Relaxed surfaces of AgCa3O4 (Pm-3m)

Miller indices refer to the conventional cell with roughly a = 4.7 Å. A slab's termination, or an adsorbate's site, needn't be the most stable one. Unless it was free, the lattice is the bulk crystal's, which may come from another functional.

A (100) slab (2 Ag, 6 Ca and 8 O atoms), relaxed in RPBE with the first 8 atoms held:
16
Lattice="4.8497 0 0 0 4.8497 0 0 0 22.2945" pbc="T T F"
Ag 0 0 6.207
Ca 2.425 2.425 6.211
O 2.425 0 6.286
O 0 2.425 6.286
O 0 0 8.685
Ca 2.425 0 8.685
Ca 0 2.425 8.685
O 2.425 2.425 8.685
Ag 0 0 11.098
O 2.425 0 11.112
O 0 2.425 11.112
Ca 2.425 2.425 11.08
Ca 2.425 0 13.449
Ca 0 2.425 13.449
O 0 0 13.522
O 2.425 2.425 13.46

A (100) slab (2 Ag, 6 Ca and 8 O atoms), relaxed in RPBE with the first 8 atoms held:
16
Lattice="4.8497 0 0 0 4.8497 0 0 0 22.2945" pbc="T T F"
O 0 0 6.263
Ca 2.425 0 6.336
Ca 0 2.425 6.336
O 2.425 2.425 6.314
Ag 0 0 8.685
O 2.425 0 8.685
O 0 2.425 8.685
Ca 2.425 2.425 8.685
O 0 0 10.9
Ca 2.425 0 11.135
Ca 0 2.425 11.135
O 2.425 2.425 11.152
O 2.425 0 13.509
O 0 2.425 13.509
Ag 0 0 13.611
Ca 2.425 2.425 13.6

A (100) slab with O added as an adsorbate (4 Ag, 12 Ca and 17 O atoms), relaxed in RPBE with the first 16 atoms held:
33
Lattice="4.8497 4.8497 0 -4.8497 4.8497 0 0 0 22.2945" pbc="T T F"
Ag 0 0 6.207
Ca -2.425 2.425 6.211
Ca 2.425 2.425 6.211
Ag 0 4.85 6.207
O 0 2.425 6.286
O -2.425 4.85 6.286
O 2.425 4.85 6.286
O 0 7.275 6.286
O 0 0 8.685
O -2.425 2.425 8.685
Ca 0 2.425 8.685
O 2.425 2.425 8.685
Ca -2.425 4.85 8.685
O 0 4.85 8.685
Ca 2.425 4.85 8.685
Ca 0 7.275 8.685
Ca 2.425 2.425 10.988
Ag 0 0 11.111
Ca -2.425 2.425 11.096
O 0 2.425 11.132
O -2.425 4.85 11.132
Ag 0 4.85 11.111
O 2.425 4.85 11.132
O 0 7.275 11.132
O 2.425 2.425 13.209
O 0 0 13.507
O -2.425 2.425 13.505
Ca -0.014 2.425 13.519
Ca -2.425 4.835 13.519
O 0 4.85 13.507
Ca 2.425 4.864 13.519
Ca 0.014 7.275 13.519
O 2.425 2.425 14.71

A (100) slab with O added as an adsorbate (4 Ag, 12 Ca and 17 O atoms), relaxed in RPBE with the first 16 atoms held:
33
Lattice="4.8497 4.8497 0 -4.8497 4.8497 0 0 0 22.2945" pbc="T T F"
Ag 0 0 6.207
Ca -2.425 2.425 6.211
Ca 2.425 2.425 6.211
Ag 0 4.85 6.207
O 0 2.425 6.286
O -2.425 4.85 6.286
O 2.425 4.85 6.286
O 0 7.275 6.286
O 0 0 8.685
O -2.425 2.425 8.685
Ca 0 2.425 8.685
O 2.425 2.425 8.685
Ca -2.425 4.85 8.685
O 0 4.85 8.685
Ca 2.425 4.85 8.685
Ca 0 7.275 8.685
Ca 2.419 2.419 10.996
Ca -2.412 2.437 11.086
O 0.004 2.427 11.128
Ag -0.003 4.847 11.106
O 2.417 4.85 11.128
Ag 4.847 4.847 11.1
O -2.423 4.854 11.128
O 0 7.267 11.128
O 2.452 2.452 13.248
O -2.425 2.424 13.499
Ca -0.001 2.421 13.533
Ca -2.429 4.849 13.533
O 4.828 4.828 13.473
O 0.004 4.854 13.501
Ca 2.421 4.893 13.484
Ca 0.043 7.27 13.484
O 2.205 2.205 14.714

A (100) slab with O added as an adsorbate (4 Ag, 12 Ca and 17 O atoms), relaxed in RPBE with the first 16 atoms held:
33
Lattice="4.8497 4.8497 0 -4.8497 4.8497 0 0 0 22.2945" pbc="T T F"
Ag 0 0 6.207
Ca -2.425 2.425 6.211
Ca 2.425 2.425 6.211
Ag 0 4.85 6.207
O 0 2.425 6.286
O -2.425 4.85 6.286
O 2.425 4.85 6.286
O 0 7.275 6.286
O 0 0 8.685
O -2.425 2.425 8.685
Ca 0 2.425 8.685
O 2.425 2.425 8.685
Ca -2.425 4.85 8.685
O 0 4.85 8.685
Ca 2.425 4.85 8.685
Ca 0 7.275 8.685
Ag 0 0 10.939
Ca -2.425 2.425 11.133
O 0 2.42 11.134
Ca 2.425 2.425 11.133
O -2.43 4.85 11.134
Ag 0 4.85 11.148
O 2.43 4.85 11.134
O 0 7.28 11.134
O 0 0 13.252
O -2.425 2.425 13.495
O 2.425 2.425 13.495
Ca 0 2.413 13.573
Ca -2.436 4.85 13.573
O 0 4.85 13.551
Ca 2.436 4.85 13.573
Ca 0 7.286 13.573
O 0 0 14.793

A (100) slab with Cl added as an adsorbate (4 Ag, 12 Ca, 1 Cl and 16 O atoms), relaxed in RPBE with the first 16 atoms held:
33
Lattice="4.8497 4.8497 0 -4.8497 4.8497 0 0 0 22.2945" pbc="T T F"
Ag 0 0 6.207
Ca -2.425 2.425 6.211
Ca 2.425 2.425 6.211
Ag 0 4.85 6.207
O 0 2.425 6.286
O -2.425 4.85 6.286
O 2.425 4.85 6.286
O 0 7.275 6.286
O 0 0 8.685
O -2.425 2.425 8.685
Ca 0 2.425 8.685
O 2.425 2.425 8.685
Ca -2.425 4.85 8.685
O 0 4.85 8.685
Ca 2.425 4.85 8.685
Ca 0 7.275 8.685
Ag 0 0 10.92
Ca -2.425 2.425 11.101
O 0 2.416 11.084
Ca 2.425 2.425 11.101
O -2.434 4.85 11.084
Ag 0 4.85 11.072
O 2.434 4.85 11.084
O 0 7.284 11.084
O 0 0 12.963
O -2.425 2.425 13.431
O 2.425 2.425 13.431
O 0 4.85 13.388
Ca 0 2.401 13.517
Ca -2.449 4.85 13.517
Ca 2.449 4.85 13.517
Ca 0 7.298 13.517
Cl 0 0 15.646

A (100) slab with Cl added as an adsorbate (4 Ag, 12 Ca, 1 Cl and 16 O atoms), relaxed in RPBE with the first 16 atoms held:
33
Lattice="4.8497 4.8497 0 -4.8497 4.8497 0 0 0 22.2945" pbc="T T F"
Ag 0 0 6.207
Ca -2.425 2.425 6.211
Ca 2.425 2.425 6.211
Ag 0 4.85 6.207
O 0 2.425 6.286
O -2.425 4.85 6.286
O 2.425 4.85 6.286
O 0 7.275 6.286
O 0 0 8.685
O -2.425 2.425 8.685
Ca 0 2.425 8.685
O 2.425 2.425 8.685
Ca -2.425 4.85 8.685
O 0 4.85 8.685
Ca 2.425 4.85 8.685
Ca 0 7.275 8.685
Ag 0.003 4.855 11.021
Ag 0.003 9.695 11.021
O -0.005 2.425 11.053
O -2.422 4.848 11.082
O 2.428 4.851 11.082
Ca -2.407 7.275 11.084
O 0.002 7.275 11.06
Ca 2.404 7.275 11.101
O 0.006 0.008 13.221
O 0.006 4.842 13.221
O -2.381 2.425 13.403
Ca -0.005 2.425 13.411
O 2.354 2.425 13.352
Ca 2.436 4.828 13.496
Ca -2.414 4.871 13.496
Ca 0.016 7.275 13.601
Cl -0.398 7.275 16.189

A (100) slab (4 Ag, 12 Ca and 16 O atoms), relaxed in RPBE with the first 16 atoms held:
32
Lattice="4.8497 4.8497 0 -4.8497 4.8497 0 0 0 22.2945" pbc="T T F"
Ag 0 0 6.207
Ca -2.425 2.425 6.211
Ca 2.425 2.425 6.211
Ag 0 4.85 6.207
O 0 2.425 6.286
O -2.425 4.85 6.286
O 2.425 4.85 6.286
O 0 7.275 6.286
O 0 0 8.685
O -2.425 2.425 8.685
Ca 0 2.425 8.685
O 2.425 2.425 8.685
Ca -2.425 4.85 8.685
O 0 4.85 8.685
Ca 2.425 4.85 8.685
Ca 0 7.275 8.685
Ag 0 0 11.095
Ca -2.425 2.425 11.078
O 0 2.426 11.111
Ca 2.425 2.425 11.078
O -2.424 4.85 11.111
Ag 0 4.85 11.095
O 2.424 4.85 11.111
O 0 7.273 11.111
Ca 0 2.425 13.448
Ca -2.425 4.85 13.448
Ca 2.425 4.85 13.448
Ca 0 7.274 13.448
O 0 0 13.512
O -2.425 2.425 13.464
O 2.425 2.425 13.464
O 0 4.85 13.515

A (100) slab (3 Ag, 9 Ca and 12 O atoms), relaxed in r2SCAN with the first 8 atoms held:
24
Lattice="4.7446 0 0 0 4.7446 0 0 0 26.8816" pbc="T T F"
Ag 0 0 12.255
O 2.372 0 12.255
O 0 2.372 12.255
Ca 2.372 2.372 12.255
O 0 0 14.627
Ca 2.372 0 14.627
Ca 0 2.372 14.627
O 2.372 2.372 14.627
Ca 2.372 2.372 7.423
Ag 0 0 7.499
O 2.372 0 7.527
O 0 2.372 7.527
O 2.372 2.372 9.838
Ca 2.372 0 9.862
Ca 0 2.372 9.862
O 0 0 10.054
Ag 0 0 17.024
O 2.372 0 17.004
O 0 2.372 17.004
Ca 2.372 2.372 16.996
Ca 2.372 0 19.333
Ca 0 2.372 19.333
O 2.372 2.372 19.317
O 0 0 19.41

A (110) slab (4 Ag, 12 Ca and 16 O atoms), relaxed in r2SCAN with the first 12 atoms held:
32
Lattice="4.7446 0 0 0 6.7099 0 0 0 28.4398" pbc="T T F"
Ag 0 0 12.542
O 2.372 0 12.542
Ca 0 3.355 12.542
O 2.372 3.355 12.542
O 0 1.677 14.22
Ca 2.372 1.677 14.22
O 0 5.032 14.22
Ca 2.372 5.032 14.22
Ca 0 0 15.897
O 2.372 0 15.897
Ag 0 3.355 15.897
O 2.372 3.355 15.897
O 0 4.922 7.674
Ca 2.372 4.919 7.654
Ag 0 3.388 9.148
O 2.372 3.407 9.217
O 2.372 6.57 9.187
Ca 0 6.651 9.207
O 0 1.849 10.619
Ca 2.372 1.678 10.718
Ca 2.372 5.041 10.922
O 0 5.197 11.005
O 0 1.842 17.435
Ca 2.372 1.686 17.518
Ca 2.372 5.033 17.722
O 0 5.204 17.821
O 2.372 0.052 19.223
Ca 0 3.296 19.233
Ag 0 0.033 19.291
O 2.372 3.215 19.253
O 0 1.567 20.766
Ca 2.372 1.564 20.786
